Relaxed crystal structures

BaHg2Sn2 (I4/mmm), relaxed in r2SCAN:
{"group": "I4/mmm", "cell": {"a": 5.153, "c": 11.338}, "sites": [["Ba", "2a", 0, 0, 0], ["Hg", "4d", 0, 0.5, 0.25], ["Sn", "4e", 0, 0, 0.3753]]}

BaHg2Pb2 (I4/mmm), relaxed in r2SCAN:
{"group": "I4/mmm", "cell": {"a": 5.284, "c": 11.725}, "sites": [["Ba", "2a", 0, 0, 0], ["Hg", "4d", 0, 0.5, 0.25], ["Pb", "4e", 0, 0, 0.3733]]}

BaHg2Sn2 (I4/mmm), relaxed in r2SCAN:
{"group": "I4/mmm", "cell": {"a": 4.864, "c": 12.492}, "sites": [["Ba", "2a", 0, 0, 0], ["Sn", "4d", 0, 0.5, 0.25], ["Hg", "4e", 0, 0, 0.3891]]}

BaCd2Sn2 (I4/mmm), relaxed in r2SCAN:
{"group": "I4/mmm", "cell": {"a": 4.981, "c": 11.96}, "sites": [["Ba", "2a", 0, 0, 0], ["Cd", "4d", 0, 0.5, 0.25], ["Sn", "4e", 0, 0, 0.3802]]}

BaCd2Sn2 (I4/mmm), relaxed in r2SCAN:
{"group": "I4/mmm", "cell": {"a": 4.86, "c": 12.442}, "sites": [["Ba", "2a", 0, 0, 0], ["Sn", "4d", 0, 0.5, 0.25], ["Cd", "4e", 0, 0, 0.3895]]}

BaHg2Sn2 (P42/mnm), relaxed in r2SCAN:
{"group": "P4_2/mnm", "cell": {"a": 10.424, "c": 5.509}, "sites": [["Ba", "4f", 0.3404, 0.3404, 0], ["Sn", "4f", 0.0995, 0.0995, 0], ["Sn", "4g", 0.3179, 0.6821, 0], ["Hg", "8i", 0.367, 0.9611, 0]]}

BaHg2Sn2 (P63/mmc), relaxed in r2SCAN:
{"group": "P6_3/mmc", "cell": {"a": 5.028, "c": 14.913}, "sites": [["Ba", "2a", 0, 0, 0], ["Sn", "4f", "1/3", "2/3", 0.1526], ["Hg", "4f", "1/3", "2/3", 0.6383]]}
